Relaxed surfaces of ZrW2O8 (C2)

Miller indices refer to the conventional cell with roughly a = 5.4 Å, b = 5.4 Å, c = 9.5 Å, beta = 91.0°. A slab's termination, or an adsorbate's site, needn't be the most stable one. Unless it was free, the lattice is the bulk crystal's, which may come from another functional.

A (001) slab (16 O, 4 W and 2 Zr atoms), relaxed in r2SCAN+rVV10:
22
Lattice="3.8319 0 0 0.0009 3.8319 0 0 0 33.4817" pbc="T T F"
O 1.898 0.109 7.488
W 1.898 0.231 9.17
O 1.897 2.029 9.386
O 3.813 0.079 9.668
O 1.897 0.048 11.374
Zr 3.817 0.014 11.98
O 3.779 1.933 12.585
O 3.746 0.017 14.28
O 1.796 1.933 14.559
W 3.584 1.934 14.777
O 3.715 1.929 16.463
O 1.799 0.013 17.018
W 1.794 0.145 18.704
O 1.795 1.933 18.922
O 3.712 3.814 19.201
O 1.795 3.781 20.897
Zr 3.715 3.743 21.502
O 3.68 1.831 22.107
O 3.649 3.746 23.814
O 1.699 1.831 24.096
W 3.497 1.83 24.311
O 3.619 1.83 25.993

A (001) slab (24 O, 6 W and 3 Zr atoms), relaxed in r2SCAN+rVV10 with the first 13 atoms held:
33
Lattice="3.8319 0 0 0.0009 3.8319 0 0 0 42.9967" pbc="T T F"
O 3.717 1.928 16.467
O 1.8 0.011 17.015
W 1.795 0.142 18.701
O 1.796 1.931 18.919
O 3.713 3.812 19.197
O 1.796 3.778 20.893
Zr 3.716 3.74 21.498
O 3.678 1.828 22.103
O 3.644 3.744 23.8
O 1.693 1.828 24.078
W 3.482 1.828 24.296
O 3.613 1.824 25.982
O 1.697 3.739 26.53
O 1.899 0.111 7.491
W 1.899 0.235 9.173
O 1.899 2.031 9.389
O 3.815 0.081 9.671
O 1.898 0.049 11.377
Zr 3.818 0.013 11.983
O 3.781 1.933 12.589
O 3.747 0.016 14.284
O 1.797 1.932 14.563
W 3.585 1.933 14.781
W 1.691 0.039 28.216
O 1.692 1.827 28.434
O 3.608 3.708 28.713
O 1.692 3.675 30.408
Zr 3.611 3.637 31.013
O 3.575 1.725 31.62
O 3.543 3.641 33.326
O 1.593 1.725 33.608
W 3.389 1.725 33.823
O 3.513 1.724 35.505
